Relaxed surfaces of Pd5CdSe (P4/mmm)

Miller indices refer to the conventional cell with roughly a = 4.0 Å, c = 7.1 Å. A slab's termination, or an adsorbate's site, needn't be the most stable one. Unless it was free, the lattice is the bulk crystal's, which may come from another functional.

A (001) slab (4 Cd, 20 Pd and 4 Se atoms), relaxed in RPBE:
28
Lattice="5.8078 0 0 0 5.8078 0 0 0 28.7616" pbc="T T F"
Se 0 0 7.492
Pd 1.498 1.498 8.751
Pd 4.31 1.498 8.751
Pd 1.498 4.31 8.751
Pd 4.31 4.31 8.751
Pd 0 0 10.803
Cd 2.904 0 10.756
Cd 0 2.904 10.756
Pd 2.904 2.904 10.799
Pd 1.442 1.442 12.839
Pd 4.365 1.442 12.839
Pd 1.442 4.365 12.839
Pd 4.365 4.365 12.839
Se 2.904 2.904 14.346
Se 0 0 14.415
Pd 1.462 1.462 15.922
Pd 4.346 1.462 15.922
Pd 1.462 4.346 15.922
Pd 4.346 4.346 15.922
Pd 0 0 17.963
Cd 2.904 0 18.006
Cd 0 2.904 18.006
Pd 2.904 2.904 17.959
Pd 1.406 1.406 20.01
Pd 4.402 1.406 20.01
Pd 1.406 4.402 20.01
Pd 4.402 4.402 20.01
Se 2.904 2.904 21.27

A (001) slab with H added as an adsorbate (4 Cd, 1 H, 20 Pd and 4 Se atoms), relaxed in RPBE with the first 23 atoms held:
29
Lattice="5.8078 0 0 0 5.8078 0 0 0 28.7616" pbc="T T F"
Se 0 0 6.242
Pd 1.498 1.498 7.501
Pd 4.31 1.498 7.501
Pd 1.498 4.31 7.501
Pd 4.31 4.31 7.501
Cd 2.904 0 9.506
Cd 0 2.904 9.506
Pd 2.904 2.904 9.549
Pd 0 0 9.553
Pd 1.442 1.442 11.589
Pd 4.365 1.442 11.589
Pd 1.442 4.365 11.589
Pd 4.365 4.365 11.589
Se 2.904 2.904 13.096
Se 0 0 13.165
Pd 1.462 1.462 14.672
Pd 4.346 1.462 14.672
Pd 1.462 4.346 14.672
Pd 4.346 4.346 14.672
Pd 0 0 16.713
Pd 2.904 2.904 16.709
Cd 2.904 0 16.756
Cd 0 2.904 16.756
H 0 0 18.676
Pd 1.413 1.413 18.782
Pd 4.395 1.413 18.782
Pd 1.413 4.395 18.782
Pd 4.395 4.395 18.782
Se 2.904 2.904 20.041
